Relaxed structures from a DFT study of IrCl(CO) adsorbed on Ir(111) precovered with 3.9 CO per nm²

They can include metastable forms and reference structures, such as a clean host or a free molecule. Learned potentials proposed many of the starting structures, and made any amorphous part.

A slab (C5ClIr97O5), relaxed in rev-vdW-DF2 with the first 64 atoms held:
108
Lattice="10.9144 0 0 -5.4572 9.4522 0 0 0 27.5" pbc="T T F"
Ir 1.364 0.788 6
Ir 4.093 0.788 6
Ir 6.822 0.788 6
Ir 9.55 0.788 6
Ir 0 3.151 6
Ir 2.729 3.151 6
Ir 5.457 3.151 6
Ir 8.186 3.151 6
Ir -1.364 5.514 6
Ir 1.364 5.514 6
Ir 4.093 5.514 6
Ir 6.822 5.514 6
Ir -2.729 7.877 6
Ir 0 7.877 6
Ir 2.729 7.877 6
Ir 5.457 7.877 6
Ir 0 0 8.228
Ir 2.729 0 8.228
Ir 5.457 0 8.228
Ir 8.186 0 8.228
Ir -1.364 2.363 8.228
Ir 1.364 2.363 8.228
Ir 4.093 2.363 8.228
Ir 6.822 2.363 8.228
Ir -2.729 4.726 8.228
Ir 0 4.726 8.228
Ir 2.729 4.726 8.228
Ir 5.457 4.726 8.228
Ir -4.093 7.089 8.228
Ir -1.364 7.089 8.228
Ir 1.364 7.089 8.228
Ir 4.093 7.089 8.228
Ir 0 1.575 10.456
Ir 2.729 1.575 10.456
Ir 5.457 1.575 10.456
Ir 8.186 1.575 10.456
Ir -1.364 3.938 10.456
Ir 1.364 3.938 10.456
Ir 4.093 3.938 10.456
Ir 6.822 3.938 10.456
Ir -2.729 6.301 10.456
Ir 0 6.301 10.456
Ir 2.729 6.301 10.456
Ir 5.457 6.301 10.456
Ir -4.093 8.665 10.456
Ir -1.364 8.665 10.456
Ir 1.364 8.665 10.456
Ir 4.093 8.665 10.456
Ir 1.364 0.788 12.684
Ir 4.093 0.788 12.684
Ir 6.822 0.788 12.684
Ir 9.55 0.788 12.684
Ir 0 3.151 12.684
Ir 2.729 3.151 12.684
Ir 5.457 3.151 12.684
Ir 8.186 3.151 12.684
Ir -1.364 5.514 12.684
Ir 1.364 5.514 12.684
Ir 4.093 5.514 12.684
Ir 6.822 5.514 12.684
Ir -2.729 7.877 12.684
Ir 0 7.877 12.684
Ir 2.729 7.877 12.684
Ir 5.457 7.877 12.684
Ir 2.737 0.008 14.894
Ir 5.458 0.014 14.901
Ir -1.363 2.369 14.899
Ir 1.373 2.358 14.898
Ir 4.095 2.353 14.926
Ir 6.82 2.362 14.908
Ir -2.712 4.73 14.928
Ir -0.015 4.713 14.903
Ir 2.735 4.727 14.907
Ir 5.471 4.729 14.905
Ir -4.089 7.084 14.909
Ir -1.374 7.084 14.906
Ir 1.369 7.09 14.903
Ir 4.102 7.09 14.871
Ir 5.451 9.442 14.909
Ir 2.743 9.451 14.903
Ir 0.002 1.556 17.047
Ir -4.077 8.677 17.046
Ir 8.207 1.567 17.053
Ir 4.1 3.942 17.064
Ir 6.816 3.938 17.065
Ir 1.385 3.951 17.063
Ir 0.026 6.307 17.058
Ir 2.683 6.29 17.102
Ir 5.49 6.282 17.094
Ir -1.343 8.659 17.058
Ir 1.356 8.651 17.061
Ir 2.711 1.574 17.311
Ir 5.497 1.57 17.307
Ir -1.334 3.909 17.3
Ir -2.714 6.327 17.299
Ir 4.093 8.668 17.255
C 2.536 1.57 19.15
C 5.675 1.573 19.146
C -1.247 3.747 19.14
C -2.773 6.488 19.138
Ir 4.094 6.712 19.169
C 4.118 8.68 19.276
O 9.599 0.009 20.167
O 2.423 1.571 20.299
O 5.791 1.579 20.294
O -1.191 3.647 20.289
O -2.823 6.597 20.287
Cl 4.097 5.044 20.616

A slab (C5ClIr97O5), relaxed in rev-vdW-DF2 with the first 64 atoms held:
108
Lattice="10.9144 0 0 -5.4572 9.4522 0 0 0 27.5" pbc="T T F"
Ir 1.364 0.788 6
Ir 4.093 0.788 6
Ir 6.822 0.788 6
Ir 9.55 0.788 6
Ir 0 3.151 6
Ir 2.729 3.151 6
Ir 5.457 3.151 6
Ir 8.186 3.151 6
Ir -1.364 5.514 6
Ir 1.364 5.514 6
Ir 4.093 5.514 6
Ir 6.822 5.514 6
Ir -2.729 7.877 6
Ir 0 7.877 6
Ir 2.729 7.877 6
Ir 5.457 7.877 6
Ir 0 0 8.228
Ir 2.729 0 8.228
Ir 5.457 0 8.228
Ir 8.186 0 8.228
Ir -1.364 2.363 8.228
Ir 1.364 2.363 8.228
Ir 4.093 2.363 8.228
Ir 6.822 2.363 8.228
Ir -2.729 4.726 8.228
Ir 0 4.726 8.228
Ir 2.729 4.726 8.228
Ir 5.457 4.726 8.228
Ir -4.093 7.089 8.228
Ir -1.364 7.089 8.228
Ir 1.364 7.089 8.228
Ir 4.093 7.089 8.228
Ir 0 1.575 10.456
Ir 2.729 1.575 10.456
Ir 5.457 1.575 10.456
Ir 8.186 1.575 10.456
Ir -1.364 3.938 10.456
Ir 1.364 3.938 10.456
Ir 4.093 3.938 10.456
Ir 6.822 3.938 10.456
Ir -2.729 6.301 10.456
Ir 0 6.301 10.456
Ir 2.729 6.301 10.456
Ir 5.457 6.301 10.456
Ir -4.093 8.665 10.456
Ir -1.364 8.665 10.456
Ir 1.364 8.665 10.456
Ir 4.093 8.665 10.456
Ir 1.364 0.788 12.684
Ir 4.093 0.788 12.684
Ir 6.822 0.788 12.684
Ir 9.55 0.788 12.684
Ir 0 3.151 12.684
Ir 2.729 3.151 12.684
Ir 5.457 3.151 12.684
Ir 8.186 3.151 12.684
Ir -1.364 5.514 12.684
Ir 1.364 5.514 12.684
Ir 4.093 5.514 12.684
Ir 6.822 5.514 12.684
Ir -2.729 7.877 12.684
Ir 0 7.877 12.684
Ir 2.729 7.877 12.684
Ir 5.457 7.877 12.684
Ir 2.733 0.005 14.893
Ir -1.36 2.365 14.902
Ir 1.372 2.358 14.904
Ir 4.082 2.359 14.9
Ir 6.83 2.36 14.895
Ir -2.707 4.735 14.928
Ir -0.011 4.719 14.906
Ir 2.729 4.74 14.908
Ir 5.47 4.737 14.9
Ir -4.09 7.084 14.907
Ir -1.367 7.08 14.902
Ir 1.373 7.102 14.919
Ir 4.096 7.096 14.874
Ir 0.007 9.441 14.893
Ir 2.732 9.438 14.927
Ir 5.445 9.444 14.914
Ir -4.073 8.683 17.043
Ir -1.364 8.67 17.047
Ir 0.009 1.562 17.053
Ir 5.472 1.594 17.061
Ir 8.181 1.585 17.062
Ir 1.391 3.949 17.065
Ir 4.109 3.927 17.057
Ir 6.811 3.917 17.063
Ir 0.02 6.292 17.058
Ir 2.698 6.281 17.112
Ir 5.495 6.27 17.09
Ir 4.121 8.667 17.244
Ir 2.738 1.581 17.315
Ir -1.336 3.905 17.306
Ir -2.715 6.324 17.298
Ir 1.33 8.68 17.302
C -1.244 3.749 19.146
C -2.771 6.491 19.137
C 1.159 8.707 19.14
C 2.74 1.562 19.162
Ir 4.136 6.714 19.173
C 4.303 8.673 19.26
O 9.913 0.002 20.14
O 2.742 1.549 20.316
O -1.187 3.654 20.295
O -2.82 6.601 20.285
O 1.044 8.72 20.289
Cl 4.102 5.115 20.691

A slab (C5ClIr97O5), relaxed in rev-vdW-DF2 with the first 64 atoms held:
108
Lattice="10.9144 0 0 -5.4572 9.4522 0 0 0 27.5" pbc="T T F"
Ir 1.364 0.788 6
Ir 4.093 0.788 6
Ir 6.822 0.788 6
Ir 9.55 0.788 6
Ir 0 3.151 6
Ir 2.729 3.151 6
Ir 5.457 3.151 6
Ir 8.186 3.151 6
Ir -1.364 5.514 6
Ir 1.364 5.514 6
Ir 4.093 5.514 6
Ir 6.822 5.514 6
Ir -2.729 7.877 6
Ir 0 7.877 6
Ir 2.729 7.877 6
Ir 5.457 7.877 6
Ir 0 0 8.228
Ir 2.729 0 8.228
Ir 5.457 0 8.228
Ir 8.186 0 8.228
Ir -1.364 2.363 8.228
Ir 1.364 2.363 8.228
Ir 4.093 2.363 8.228
Ir 6.822 2.363 8.228
Ir -2.729 4.726 8.228
Ir 0 4.726 8.228
Ir 2.729 4.726 8.228
Ir 5.457 4.726 8.228
Ir -4.093 7.089 8.228
Ir -1.364 7.089 8.228
Ir 1.364 7.089 8.228
Ir 4.093 7.089 8.228
Ir 0 1.575 10.456
Ir 2.729 1.575 10.456
Ir 5.457 1.575 10.456
Ir 8.186 1.575 10.456
Ir -1.364 3.938 10.456
Ir 1.364 3.938 10.456
Ir 4.093 3.938 10.456
Ir 6.822 3.938 10.456
Ir -2.729 6.301 10.456
Ir 0 6.301 10.456
Ir 2.729 6.301 10.456
Ir 5.457 6.301 10.456
Ir -4.093 8.665 10.456
Ir -1.364 8.665 10.456
Ir 1.364 8.665 10.456
Ir 4.093 8.665 10.456
Ir 1.364 0.788 12.684
Ir 4.093 0.788 12.684
Ir 6.822 0.788 12.684
Ir 9.55 0.788 12.684
Ir 0 3.151 12.684
Ir 2.729 3.151 12.684
Ir 5.457 3.151 12.684
Ir 8.186 3.151 12.684
Ir -1.364 5.514 12.684
Ir 1.364 5.514 12.684
Ir 4.093 5.514 12.684
Ir 6.822 5.514 12.684
Ir -2.729 7.877 12.684
Ir 0 7.877 12.684
Ir 2.729 7.877 12.684
Ir 5.457 7.877 12.684
Ir 5.465 -0.001 14.892
Ir 8.199 0.006 14.92
Ir -1.358 2.352 14.878
Ir 1.35 2.35 14.907
Ir 4.093 2.376 14.909
Ir 6.836 2.353 14.904
Ir -2.719 4.72 14.899
Ir -0.003 4.735 14.93
Ir 2.732 4.718 14.902
Ir 5.449 4.724 14.9
Ir -4.094 7.103 14.906
Ir -1.354 7.083 14.894
Ir 1.369 7.082 14.897
Ir 4.101 7.1 14.895
Ir -2.733 9.445 14.896
Ir 5.451 9.442 14.945
Ir 2.736 6.282 17.05
Ir 0.034 1.566 17.102
Ir 2.736 1.569 17.06
Ir 5.457 1.552 17.063
Ir 1.389 3.924 17.067
Ir -1.384 3.973 17.099
Ir 6.82 3.953 17.052
Ir -2.724 6.276 17.057
Ir 5.472 6.274 17.057
Ir -1.337 8.677 17.052
Ir 1.345 8.672 17.052
Ir 8.16 1.597 17.259
Ir 4.101 3.924 17.316
Ir 0.011 6.308 17.317
Ir -4.047 8.644 17.297
Ir 4.078 8.616 17.283
C 3.95 8.41 19.116
C -3.851 8.637 19.135
Ir -1.046 2.55 19.179
C 4.105 3.928 19.163
C 0.026 6.442 19.159
C 8.068 1.758 19.269
O 7.314 1.523 20.153
O 4.108 3.931 20.317
O 0.035 6.546 20.308
O 3.876 8.273 20.261
O -3.729 8.64 20.284
Cl 0.38 3.166 20.741

A slab (C4Ir96O4), relaxed in rev-vdW-DF2 with the first 64 atoms held:
104
Lattice="10.9144 0 0 -5.4572 9.4522 0 0 0 27.5" pbc="T T F"
Ir 1.364 0.788 6
Ir 4.093 0.788 6
Ir 6.822 0.788 6
Ir 9.55 0.788 6
Ir 0 3.151 6
Ir 2.729 3.151 6
Ir 5.457 3.151 6
Ir 8.186 3.151 6
Ir -1.364 5.514 6
Ir 1.364 5.514 6
Ir 4.093 5.514 6
Ir 6.822 5.514 6
Ir -2.729 7.877 6
Ir 0 7.877 6
Ir 2.729 7.877 6
Ir 5.457 7.877 6
Ir 0 0 8.228
Ir 2.729 0 8.228
Ir 5.457 0 8.228
Ir 8.186 0 8.228
Ir -1.364 2.363 8.228
Ir 1.364 2.363 8.228
Ir 4.093 2.363 8.228
Ir 6.822 2.363 8.228
Ir -2.729 4.726 8.228
Ir 0 4.726 8.228
Ir 2.729 4.726 8.228
Ir 5.457 4.726 8.228
Ir -4.093 7.089 8.228
Ir -1.364 7.089 8.228
Ir 1.364 7.089 8.228
Ir 4.093 7.089 8.228
Ir 0 1.575 10.456
Ir 2.729 1.575 10.456
Ir 5.457 1.575 10.456
Ir 8.186 1.575 10.456
Ir -1.364 3.938 10.456
Ir 1.364 3.938 10.456
Ir 4.093 3.938 10.456
Ir 6.822 3.938 10.456
Ir -2.729 6.301 10.456
Ir 0 6.301 10.456
Ir 2.729 6.301 10.456
Ir 5.457 6.301 10.456
Ir -4.093 8.665 10.456
Ir -1.364 8.665 10.456
Ir 1.364 8.665 10.456
Ir 4.093 8.665 10.456
Ir 1.364 0.788 12.684
Ir 4.093 0.788 12.684
Ir 6.822 0.788 12.684
Ir 9.55 0.788 12.684
Ir 0 3.151 12.684
Ir 2.729 3.151 12.684
Ir 5.457 3.151 12.684
Ir 8.186 3.151 12.684
Ir -1.364 5.514 12.684
Ir 1.364 5.514 12.684
Ir 4.093 5.514 12.684
Ir 6.822 5.514 12.684
Ir -2.729 7.877 12.684
Ir 0 7.877 12.684
Ir 2.729 7.877 12.684
Ir 5.457 7.877 12.684
Ir 0.004 0.002 14.899
Ir 2.741 0.006 14.906
Ir 4.085 2.347 14.906
Ir -1.36 2.371 14.906
Ir 1.376 2.358 14.905
Ir 6.831 2.362 14.895
Ir -2.708 4.735 14.933
Ir -0.012 4.719 14.914
Ir 2.723 4.721 14.892
Ir 5.472 4.721 14.892
Ir -4.075 7.085 14.9
Ir -1.367 7.077 14.911
Ir 1.358 7.096 14.909
Ir 4.094 7.09 14.887
Ir 0.006 9.44 14.905
Ir 2.717 9.445 14.906
Ir 0.004 1.541 17.06
Ir 5.482 1.586 17.067
Ir 8.188 1.57 17.062
Ir 4.111 3.949 17.061
Ir 6.799 3.922 17.067
Ir 1.397 3.955 17.067
Ir 0.029 6.295 17.066
Ir 2.757 6.281 17.066
Ir 5.439 6.294 17.07
Ir -4.107 8.67 17.055
Ir -1.35 8.661 17.06
Ir 4.119 8.651 17.067
Ir 2.74 1.575 17.312
Ir -1.337 3.906 17.299
Ir -2.737 6.321 17.297
Ir 1.382 8.66 17.312
C -1.241 3.75 19.136
C -2.81 6.476 19.136
C 2.744 1.567 19.157
C 1.374 8.654 19.156
O 2.75 1.56 20.312
O -1.18 3.649 20.286
O -2.857 6.574 20.286
O 1.37 8.649 20.311
